Relaxed structures: F-43m ScPdSb(100) on P4/nmm BiOCl(001)

4 cells of ScPdSb(100) on 5 of BiOCl(001), with [01-1] along [120]; the film is strained by −2.7% and −2.7% in the plane and +3.3% along its normal. The learned potential PET-MAD placed the film on the substrate, for up to three pairs of terminations. DFT then relaxed up to 6 Å on each side of the interface, with the rest of the substrate held and the rest of the film rigid, and the same atoms of each slab alone.

The interface (30 Bi, 30 Cl, 30 O, 28 Pd, 28 Sb and 28 Sc atoms), relaxed in r2SCAN+rVV10:
174
Lattice="3.8929 7.7858 0 -7.7858 3.8929 0 0 0 57.6" pbc="T T F"
Cl -5.84 3.897 6.72
Cl -1.947 3.897 6.72
Cl 1.946 3.897 6.72
Cl -1.947 7.79 6.72
Cl 1.946 7.79 6.72
Bi -0.005 1.946 8.096
Bi -3.898 5.839 8.096
Bi -0.005 5.839 8.096
Bi -3.898 9.732 8.096
Bi -0.005 9.732 8.096
O -1.948 1.949 9.348
O -5.841 5.842 9.348
O -1.948 5.842 9.348
O 1.945 5.842 9.348
O -1.948 9.735 9.348
O -0.001 0.004 9.35
O -3.894 3.897 9.35
O -0.001 3.897 9.35
O -3.894 7.79 9.35
O -0.001 7.79 9.35
Bi -5.841 3.898 10.599
Bi -1.949 3.898 10.599
Bi 1.944 3.898 10.599
Bi -1.949 7.79 10.599
Bi 1.944 7.79 10.599
Cl -3.893 1.946 11.938
Cl 0 1.947 11.938
Cl -3.893 5.839 11.938
Cl 0 5.839 11.938
Cl -3.893 9.732 11.938
Cl -5.839 3.893 14.113
Cl -1.947 3.893 14.113
Cl 1.947 3.893 14.113
Cl -1.947 7.786 14.113
Cl 1.947 7.786 14.113
Bi -3.893 1.946 15.443
Bi 0 1.947 15.443
Bi -3.893 5.839 15.443
Bi 0 5.839 15.443
Bi -3.893 9.732 15.443
O 0 0 16.701
O -1.947 1.946 16.701
O -3.893 3.893 16.701
O 0 3.893 16.701
O -5.839 5.839 16.701
O -1.947 5.839 16.701
O 1.947 5.839 16.701
O -3.893 7.786 16.701
O 0 7.786 16.701
O -1.946 9.732 16.701
Bi -5.839 3.893 17.959
Bi -1.947 3.893 17.959
Bi 1.947 3.893 17.959
Bi -1.947 7.786 17.959
Bi 1.947 7.786 17.959
Cl -3.893 1.946 19.29
Cl 0 1.947 19.29
Cl -3.893 5.839 19.29
Cl 0 5.839 19.29
Cl -3.893 9.732 19.29
Cl -5.839 3.893 21.465
Cl -1.947 3.893 21.465
Cl 1.947 3.893 21.465
Cl -1.947 7.786 21.465
Cl 1.947 7.786 21.465
Bi -3.893 1.951 22.777
Bi 0.016 1.954 22.786
Bi -3.909 5.845 22.801
Bi -0.004 5.827 22.782
Bi -3.89 9.706 22.784
O -1.949 1.946 24.023
O -3.908 3.9 24.044
O 0.008 3.89 24.044
O -1.948 5.826 24.047
O 1.96 5.838 24.038
O 0 7.774 24.032
O 3.889 7.783 24.03
O -1.956 9.73 24.037
O -5.841 5.83 24.065
O -3.878 7.762 24.068
Bi 1.948 7.766 25.233
Bi -5.856 3.877 25.273
Bi -1.938 3.896 25.267
Bi -1.939 7.785 25.294
Bi 1.937 3.909 25.351
Cl -0.078 9.749 26.517
Cl -0.126 2.014 26.649
Cl 0.126 5.755 26.623
Cl -3.827 9.716 26.655
Cl -3.841 5.678 26.913
Pd -6.101 6.335 28.462
Pd -0.276 8.213 28.53
Sb -7.035 4.262 29.926
Sc -4.043 5.28 29.869
Sb -1.233 6.209 29.941
Sb -5.07 8.298 29.905
Sb -3.058 2.436 29.96
Sc -0.251 3.376 30.002
Sc 1.774 7.236 30.044
Sc -2.233 9.227 29.98
Pd -1.157 1.398 31.639
Pd -5.059 3.357 31.594
Pd 0.757 5.303 31.617
Pd -3.151 7.247 31.581
Sc -3.124 2.379 33.206
Sb -0.203 3.356 33.229
Sc -6.999 4.322 33.208
Sb -4.095 5.298 33.202
Sc -1.192 6.281 33.203
Sb 1.744 7.24 33.23
Sc -5.077 8.208 33.203
Sb -2.154 9.189 33.205
Pd -2.15 4.324 34.836
Pd -6.043 6.27 34.836
Pd -0.204 8.216 34.836
Pd -4.097 10.163 34.836
Sb -3.123 2.377 36.47
Sc -0.204 3.35 36.47
Sb -7.016 4.324 36.47
Sc -4.097 5.297 36.47
Sb -1.177 6.27 36.47
Sc 1.743 7.243 36.47
Sb -5.07 8.216 36.47
Sc -2.15 9.19 36.47
Pd -1.177 1.404 38.104
Pd -5.07 3.35 38.104
Pd 0.769 5.297 38.104
Pd -3.123 7.243 38.104
Sc -3.123 2.377 39.738
Sb -0.204 3.35 39.738
Sc -7.016 4.324 39.738
Sb -4.097 5.297 39.738
Sc -1.177 6.27 39.738
Sb 1.743 7.243 39.738
Sc -5.07 8.216 39.738
Sb -2.15 9.19 39.738
Pd -2.15 4.324 41.372
Pd -6.043 6.27 41.372
Pd -0.204 8.216 41.372
Pd -4.097 10.163 41.372
Sb -3.123 2.377 43.006
Sc -0.204 3.35 43.006
Sb -7.016 4.324 43.006
Sc -4.097 5.297 43.006
Sb -1.177 6.27 43.006
Sc 1.743 7.243 43.006
Sb -5.07 8.216 43.006
Sc -2.15 9.19 43.006
Pd -1.177 1.404 44.641
Pd -5.07 3.35 44.641
Pd 0.769 5.297 44.641
Pd -3.123 7.243 44.641
Sb -0.202 3.35 46.248
Sb -4.093 5.299 46.249
Sb 1.747 7.245 46.249
Sb -2.148 9.189 46.248
Sc -3.125 2.382 46.268
Sc -7.009 4.325 46.267
Sc -1.17 6.271 46.267
Sc -5.072 8.222 46.268
Pd -2.148 4.326 47.865
Pd -6.039 6.275 47.865
Pd -0.2 8.221 47.865
Pd -4.094 10.165 47.865
Sc -0.185 3.378 49.45
Sc -2.132 9.217 49.45
Sc -4.101 5.277 49.455
Sc 1.739 7.223 49.455
Sb -3.224 2.435 49.593
Sb -6.899 4.272 49.586
Sb -1.059 6.219 49.586
Sb -5.171 8.274 49.593
Pd -1.168 1.41 50.89
Pd -3.115 7.25 50.89

The strained slab of F-43m ScPdSb(100) alone (28 Pd, 28 Sb and 28 Sc atoms), relaxed in r2SCAN+rVV10:
84
Lattice="3.8929 7.7858 0 -7.7858 3.8929 0 0 0 35.84" pbc="T T F"
Pd -6.047 6.254 6.805
Pd -0.208 8.2 6.805
Sb -3.071 2.476 8.059
Sb -7.079 4.194 8.06
Sb -1.24 6.14 8.06
Sb -5.018 8.315 8.059
Sc -0.237 3.349 8.215
Sc -4.074 5.268 8.215
Sc 1.766 7.214 8.215
Sc -2.184 9.189 8.215
Pd -1.183 1.389 9.8
Pd -5.075 3.335 9.8
Pd 0.764 5.281 9.8
Pd -3.129 7.228 9.8
Sc -3.13 2.359 11.383
Sb -0.21 3.336 11.407
Sc -7.019 4.313 11.383
Sb -4.101 5.282 11.407
Sc -1.18 6.26 11.383
Sb 1.739 7.228 11.407
Sc -5.077 8.198 11.383
Sb -2.156 9.175 11.407
Pd -2.155 4.309 13.021
Pd -6.048 6.256 13.021
Pd -0.208 8.202 13.021
Pd -4.101 10.149 13.021
Sb -3.128 2.363 14.655
Sc -0.208 3.336 14.655
Sb -7.021 4.309 14.655
Sc -4.101 5.283 14.655
Sb -1.181 6.256 14.655
Sc 1.738 7.229 14.655
Sb -5.074 8.202 14.655
Sc -2.155 9.175 14.655
Pd -1.182 1.39 16.289
Pd -5.074 3.336 16.289
Pd 0.765 5.283 16.289
Pd -3.128 7.229 16.289
Sc -3.128 2.363 17.923
Sb -0.208 3.336 17.923
Sc -7.021 4.309 17.923
Sb -4.101 5.283 17.923
Sc -1.181 6.256 17.923
Sb 1.738 7.229 17.923
Sc -5.074 8.202 17.923
Sb -2.155 9.175 17.923
Pd -2.155 4.309 19.557
Pd -6.048 6.256 19.557
Pd -0.208 8.202 19.557
Pd -4.101 10.149 19.557
Sb -3.128 2.363 21.192
Sc -0.208 3.336 21.192
Sb -7.021 4.309 21.192
Sc -4.101 5.283 21.192
Sb -1.181 6.256 21.192
Sc 1.738 7.229 21.192
Sb -5.074 8.202 21.192
Sc -2.155 9.175 21.192
Pd -1.182 1.39 22.826
Pd -5.074 3.336 22.826
Pd 0.765 5.283 22.826
Pd -3.128 7.229 22.826
Sb -0.206 3.336 24.433
Sb -4.098 5.285 24.434
Sb 1.742 7.231 24.434
Sb -2.153 9.175 24.433
Sc -3.13 2.368 24.453
Sc -7.014 4.311 24.452
Sc -1.174 6.257 24.452
Sc -5.077 8.207 24.453
Pd -2.152 4.312 26.05
Pd -6.044 6.261 26.05
Pd -0.204 8.207 26.05
Pd -4.099 10.151 26.05
Sc -0.19 3.364 27.635
Sc -4.105 5.263 27.64
Sc 1.734 7.209 27.64
Sc -2.136 9.203 27.635
Sb -3.229 2.421 27.778
Sb -6.903 4.258 27.771
Sb -1.064 6.205 27.771
Sb -5.175 8.26 27.778
Pd -1.173 1.396 29.075
Pd -3.119 7.236 29.075
